Relaxed structures: KVCl6

One point defect at a time was put into KVCl6: Cl vacancy; K vacancy; V vacancy. The perfect cell has 32 atoms. Its lattice was held, and the atoms relaxed.

A neutral Cl vacancy in KVCl6 (F-43m), 32-atom cell, spin-polarized, relaxed in r2SCAN:
{"group": "Cmm2", "cell": {"a": 13.713, "b": 13.713, "c": 9.697}, "sites": [["Cl", "2a", 0, 0, 0.0149], ["Cl", "2a", 0, 0, 0.4831], ["Cl", "2b", 0, 0.5, 0.9983], ["Cl", "4c", 0.25, 0.25, 0.5146], ["Cl", "4c", 0.25, 0.25, 0.9815], ["Cl", "8f", 0.1123, 0.3884, 0.2742], ["Cl", "8f", 0.1168, 0.1168, 0.2488], ["Cl", "8f", 0.1327, 0.1331, 0.7486], ["Cl", "8f", 0.133, 0.3676, 0.7461], ["K", "4d", 0.239, 0, 0.9954], ["K", "4e", 0, 0.2413, 0.5024], ["V", "2a", 0, 0, 0.2495], ["V", "2b", 0, 0.5, 0.2168], ["V", "4c", 0.25, 0.25, 0.747]]}

A neutral Cl vacancy in KVCl6 (F-43m), 32-atom cell, spin-polarized, relaxed in PBEsol:
{"group": "Cmm2", "cell": {"a": 13.576, "b": 13.576, "c": 9.6}, "sites": [["Cl", "2a", 0, 0, 0.0134], ["Cl", "2a", 0, 0, 0.4853], ["Cl", "2b", 0, 0.5, 0.9967], ["Cl", "4c", 0.25, 0.25, 0.5135], ["Cl", "4c", 0.25, 0.25, 0.9835], ["Cl", "8f", 0.1117, 0.3888, 0.2728], ["Cl", "8f", 0.1177, 0.1177, 0.249], ["Cl", "8f", 0.1316, 0.1327, 0.7485], ["Cl", "8f", 0.1326, 0.3686, 0.7474], ["K", "4d", 0.232, 0, 0.9891], ["K", "4e", 0, 0.236, 0.5075], ["V", "2a", 0, 0, 0.2501], ["V", "2b", 0, 0.5, 0.2156], ["V", "4c", 0.25, 0.25, 0.7479]]}

A neutral Cl vacancy in KVCl6 (F-43m), 32-atom cell, spin-polarized, relaxed in r2SCAN+rVV10:
{"group": "Cmm2", "cell": {"a": 13.485, "b": 13.485, "c": 9.535}, "sites": [["Cl", "2a", 0, 0, 0.0117], ["Cl", "2a", 0, 0, 0.4869], ["Cl", "2b", 0, 0.5, 0.9939], ["Cl", "4c", 0.25, 0.25, 0.5112], ["Cl", "4c", 0.25, 0.25, 0.9854], ["Cl", "8f", 0.1142, 0.3866, 0.2733], ["Cl", "8f", 0.1186, 0.1187, 0.2491], ["Cl", "8f", 0.131, 0.3695, 0.7451], ["Cl", "8f", 0.1311, 0.1313, 0.7495], ["K", "4d", 0.2417, 0, 0.9982], ["K", "4e", 0, 0.242, 0.5029], ["V", "2a", 0, 0, 0.2495], ["V", "2b", 0, 0.5, 0.2158], ["V", "4c", 0.25, 0.25, 0.747]]}

A neutral K vacancy in KVCl6 (F-43m), 32-atom cell, spin-polarized, relaxed in r2SCAN:
{"group": "P-43m", "cell": {"a": 9.697}, "sites": [["Cl", "12i", 0.0147, 0.2493, 0.7507], ["Cl", "12i", 0.2492, 0.2492, 0.5189], ["K", "3c", 0, 0.5, 0.5], ["V", "4e", 0.2434, 0.2434, 0.7566]]}

A neutral K vacancy in KVCl6 (F-43m), 32-atom cell, spin-polarized, relaxed in PBEsol:
{"group": "P-43m", "cell": {"a": 9.6}, "sites": [["Cl", "12i", 0.0121, 0.2482, 0.7518], ["Cl", "12i", 0.2481, 0.2481, 0.5191], ["K", "3c", 0, 0.5, 0.5], ["V", "4e", 0.2421, 0.2421, 0.7579]]}

A neutral K vacancy in KVCl6 (F-43m), 32-atom cell, spin-polarized, relaxed in r2SCAN+rVV10:
{"group": "P-43m", "cell": {"a": 9.535}, "sites": [["Cl", "12i", 0.0103, 0.2487, 0.7513], ["Cl", "12i", 0.2487, 0.2487, 0.5158], ["K", "3c", 0, 0.5, 0.5], ["V", "4e", 0.2426, 0.2426, 0.7574]]}

A neutral V vacancy in KVCl6 (F-43m), 32-atom cell, spin-polarized, relaxed in r2SCAN:
31
Lattice="0 9.6966 0 0 0 -9.6966 -9.6966 0 0" pbc="T T T"
Cl -6.957 7.397 -9.173
K -9.575 9.599 -9.242
Cl -2.531 0.501 -7.505
Cl -0.238 2.737 -7.508
V -2.493 2.8 -7.544
Cl -4.775 2.724 -7.321
Cl -2.507 5 -7.292
Cl -9.433 7.224 -7.077
Cl -7.064 5.111 -7.006
V -6.999 7.343 -6.876
Cl -7.287 9.584 -6.929
Cl -4.809 7.48 -6.711
Cl -2.388 2.666 -5.098
K -4.779 0.597 -4.972
Cl -0.984 8.31 -4.914
K -0.009 4.808 -4.841
Cl -7.298 7.285 -4.69
Cl -7.596 2.299 -4.583
Cl -3.481 4.8 -3.908
Cl -1.965 9.148 -3.315
Cl -4.354 6.404 -2.938
V -7.675 2.185 -2.312
Cl -5.363 2.246 -2.338
Cl -0.183 2.39 -2.305
Cl -7.588 4.626 -2.344
Cl -7.751 9.662 -2.277
Cl -0.053 5.87 -1.279
Cl -1.667 6.878 -0.485
Cl -2.607 2.884 -0.059
K -5.305 4.67 -0.143
Cl -7.529 2.327 -0.048

A neutral V vacancy in KVCl6 (F-43m), 32-atom cell, spin-polarized, relaxed in PBEsol:
31
Lattice="0 9.5998 0 0 0 -9.5998 -9.5998 0 0" pbc="T T T"
Cl -7.013 7.338 -9.066
K -9.529 9.433 -9.105
V -2.526 2.81 -7.534
Cl -2.512 0.531 -7.372
Cl -0.289 2.743 -7.443
Cl -4.758 2.7 -7.252
Cl -2.53 4.987 -7.28
Cl -6.971 5.075 -6.898
Cl -9.373 7.168 -6.914
V -6.895 7.311 -6.781
Cl -7.198 9.539 -6.845
Cl -4.718 7.44 -6.711
Cl -2.398 2.72 -5.048
K -4.652 0.529 -4.871
Cl -0.894 8.211 -4.922
K -0.017 4.814 -4.766
Cl -7.18 7.257 -4.609
Cl -7.531 2.201 -4.504
Cl -3.439 4.717 -3.938
Cl -1.885 9.089 -3.283
Cl -4.317 6.355 -2.942
Cl -7.524 4.565 -2.359
V -7.601 2.079 -2.263
Cl -5.322 2.254 -2.282
Cl -0.181 2.323 -2.273
Cl -7.621 9.499 -2.182
Cl -9.532 5.684 -1.352
Cl -1.584 6.695 -0.515
K -5.292 4.743 -0.154
Cl -2.637 2.841 -0.112
Cl -7.496 2.334 -0.032
